Relaxed structures: Hf5AlSn2

One point defect at a time was put into Hf5AlSn2: Sn-on-Al antisite; Hf vacancy (6-fold site); Hf vacancy (15-fold site). The perfect cell has 32 atoms. Its lattice was held, and the atoms relaxed.

A neutral Sn-on-Al antisite in Hf5AlSn2 (C2/c), 32-atom cell, relaxed in r2SCAN:
32
Lattice="5.5168 -5.5167 -2.7582 -5.5168 -5.5167 2.7582 0.0002 0 -11.0322" pbc="T T T"
Al 5.517 -5.516 -12.46
Hf 3.084 -4.665 -11.073
Sn 1.825 -7.338 -11.038
Hf 0.838 -2.379 -11.035
Hf 0.015 -5.516 -9.656
Hf 0.846 -8.605 -8.315
Sn -1.813 -7.334 -8.28
Hf -3.131 -4.684 -8.277
Sn 1.823 -3.685 -8.276
Hf -0.848 -2.438 -8.315
Hf 3.081 -6.353 -8.235
Hf 0 -5.506 -6.895
Sn 0 -0.004 -6.895
Hf -3.081 -6.353 -5.555
Hf -0.845 -8.605 -5.476
Sn 1.813 -7.334 -5.51
Hf 3.131 -4.684 -5.514
Sn -1.823 -3.685 -5.515
Hf 0.848 -2.438 -5.475
Hf -0.015 -5.516 -4.134
Hf 0.84 -8.644 -2.758
Sn -1.824 -7.338 -2.753
Hf 3.135 -6.365 -2.757
Sn 1.814 -3.71 -2.756
Hf -0.838 -2.379 -2.755
Hf -3.084 -4.665 -2.717
Al 0 -11.03 -1.379
Hf 0 -5.53 -1.379
Al -5.516 -5.516 -1.33
Hf -0.84 -8.644 0
Hf -3.135 -6.365 -0.001
Sn -1.814 -3.71 -0.002

A neutral Sn-on-Al antisite in Hf5AlSn2 (C2/c), 32-atom cell, relaxed in PBEsol:
32
Lattice="5.484 -5.4836 -2.7271 -5.484 -5.4836 2.7271 0.0008 0 -10.9068" pbc="T T T"
Sn 1.816 -7.295 -10.911
Hf 3.064 -4.637 -10.947
Hf 0.834 -2.37 -10.91
Al 0.001 0.001 -9.592
Hf 0.015 -5.483 -9.545
Hf 0.841 -8.551 -8.219
Sn -1.803 -7.292 -8.184
Hf -3.107 -4.656 -8.183
Sn 1.815 -3.661 -8.182
Hf -0.842 -2.425 -8.22
Hf 3.061 -6.315 -8.143
Hf 0 -5.473 -6.817
Sn 0 -0.004 -6.817
Hf -3.06 -6.315 -5.49
Hf 3.108 -4.656 -5.451
Sn -1.814 -3.661 -5.452
Hf -0.84 -8.551 -5.414
Sn 1.804 -7.292 -5.45
Hf 0.843 -2.425 -5.414
Hf -0.014 -5.483 -4.089
Al 0 0.001 -4.042
Hf 0.836 -8.588 -2.727
Sn -1.815 -7.295 -2.722
Hf 3.112 -6.327 -2.727
Hf -3.063 -4.637 -2.687
Sn 1.805 -3.686 -2.726
Hf -0.833 -2.37 -2.723
Al 0 -10.964 -1.363
Hf 0 -5.497 -1.363
Hf -0.835 -8.588 0
Hf -3.111 -6.327 0
Sn -1.805 -3.686 -0.001

A neutral Hf vacancy (6-fold site) in Hf5AlSn2 (C2/c), 32-atom cell, relaxed in r2SCAN (doubtful: the result may have an error that comes from the set-up or the analysis):
{"group": "C2", "cell": {"a": 12.336, "b": 11.033, "c": 11.032, "beta": 116.56}, "sites": [["Al", "2a", 0, 0.9969, 0], ["Al", "2b", 0, 0.0015, 0.5], ["Al", "4c", 0.003, 0.9994, 0.753], ["Hf", "2a", 0, 0.5061, 0], ["Hf", "4c", 0.0018, 0.5006, 0.7308], ["Hf", "4c", 0.0747, 0.2158, 0.9123], ["Hf", "4c", 0.0761, 0.7797, 0.1647], ["Hf", "4c", 0.0783, 0.79, 0.6652], ["Hf", "4c", 0.0787, 0.212, 0.412], ["Hf", "4c", 0.2086, 0.0788, 0.2274], ["Hf", "4c", 0.2095, 0.9225, 0.4807], ["Hf", "4c", 0.2185, 0.0756, 0.734], ["Hf", "4c", 0.2208, 0.923, 0.987], ["Sn", "4c", 0.1598, 0.3402, 0.2087], ["Sn", "4c", 0.16, 0.6599, 0.4686], ["Sn", "4c", 0.1635, 0.3369, 0.6967], ["Sn", "4c", 0.1641, 0.6633, 0.951]]}

A neutral Hf vacancy (6-fold site) in Hf5AlSn2 (C2/c), 32-atom cell, relaxed in PBEsol (doubtful: the result may have an error that comes from the set-up or the analysis):
{"group": "C2", "cell": {"a": 12.249, "b": 10.967, "c": 10.907, "beta": 116.44}, "sites": [["Al", "2a", 0, 0.997, 0], ["Al", "2b", 0, 0.0016, 0.5], ["Al", "4c", 0.0034, 0.9995, 0.7534], ["Hf", "2a", 0, 0.5052, 0], ["Hf", "4c", 0.0017, 0.5003, 0.7315], ["Hf", "4c", 0.0748, 0.2168, 0.9123], ["Hf", "4c", 0.0763, 0.7794, 0.1649], ["Hf", "4c", 0.0777, 0.7894, 0.6651], ["Hf", "4c", 0.0785, 0.2123, 0.4117], ["Hf", "4c", 0.2092, 0.0785, 0.2276], ["Hf", "4c", 0.2096, 0.9225, 0.4807], ["Hf", "4c", 0.2193, 0.076, 0.7342], ["Hf", "4c", 0.2216, 0.9229, 0.988], ["Sn", "4c", 0.1601, 0.6598, 0.4683], ["Sn", "4c", 0.1606, 0.3399, 0.209], ["Sn", "4c", 0.1631, 0.3372, 0.6957], ["Sn", "4c", 0.1641, 0.6635, 0.9516]]}

A neutral Hf vacancy (15-fold site) in Hf5AlSn2 (C2/c), 32-atom cell, relaxed in r2SCAN (doubtful: the result may have an error that comes from the set-up or the analysis):
31
Lattice="5.5168 -5.5167 -2.7582 -5.5168 -5.5167 2.7582 0.0002 0 -11.0322" pbc="T T T"
Sn 1.836 -7.327 -11.081
Hf 3.094 -4.677 -11.013
Hf 0.856 -2.369 -11.029
Hf 0.012 -5.446 -9.669
Sn -1.729 -7.354 -8.29
Hf 3.103 -6.382 -8.289
Hf -3.114 -4.687 -8.292
Hf -0.831 -2.406 -8.268
Sn 1.848 -3.705 -8.245
Al -5.492 -5.51 -6.869
Hf -0.022 -5.425 -6.872
Al 0.013 -0.024 -6.902
Hf -0.796 -8.648 -5.584
Sn 1.825 -7.306 -5.466
Hf -3.085 -6.403 -5.54
Hf 3.144 -4.698 -5.526
Sn -1.936 -3.709 -5.508
Hf 0.805 -2.432 -5.512
Al -0.007 -0.011 -4.16
Hf -0.046 -5.506 -4.137
Al 5.515 -5.514 -4.129
Hf 0.834 -8.671 -2.769
Sn 1.802 -3.696 -2.774
Hf -0.857 -2.379 -2.761
Sn -1.832 -7.361 -2.746
Hf 3.144 -6.33 -2.74
Hf -3.122 -4.685 -2.744
Hf -0.021 -5.511 -1.378
Hf -0.828 -8.65 0.04
Hf -3.132 -6.352 0.01
Sn -1.815 -3.678 -0.004

A neutral Hf vacancy (15-fold site) in Hf5AlSn2 (C2/c), 32-atom cell, relaxed in PBEsol (doubtful: the result may have an error that comes from the set-up or the analysis):
31
Lattice="5.484 -5.4836 -2.7271 -5.484 -5.4836 2.7271 0.0008 0 -10.9068" pbc="T T T"
Sn 1.823 -7.295 -10.945
Hf 3.062 -4.657 -10.889
Hf 0.855 -2.354 -10.903
Hf 0.01 -5.42 -9.556
Sn -1.714 -7.322 -8.195
Hf 3.083 -6.34 -8.195
Hf -3.08 -4.667 -8.202
Sn 1.839 -3.682 -8.152
Hf -0.827 -2.396 -8.173
Al -5.456 -5.467 -6.787
Hf -0.029 -5.394 -6.795
Al 0.016 -0.02 -6.827
Hf -0.79 -8.589 -5.52
Hf -3.059 -6.371 -5.478
Hf 3.12 -4.667 -5.46
Sn 1.815 -7.263 -5.413
Sn -1.942 -3.684 -5.444
Hf 0.796 -2.423 -5.448
Hf -0.046 -5.472 -4.092
Al -0.005 -0.007 -4.112
Hf 0.829 -8.608 -2.74
Sn -1.826 -7.318 -2.718
Hf 3.126 -6.291 -2.707
Hf -3.094 -4.654 -2.71
Sn 1.793 -3.671 -2.739
Hf -0.85 -2.367 -2.729
Al -0.001 -10.959 -1.355
Hf -0.018 -5.484 -1.361
Hf -0.826 -8.588 0.036
Hf -3.106 -6.313 0.011
Sn -1.804 -3.652 -0.004
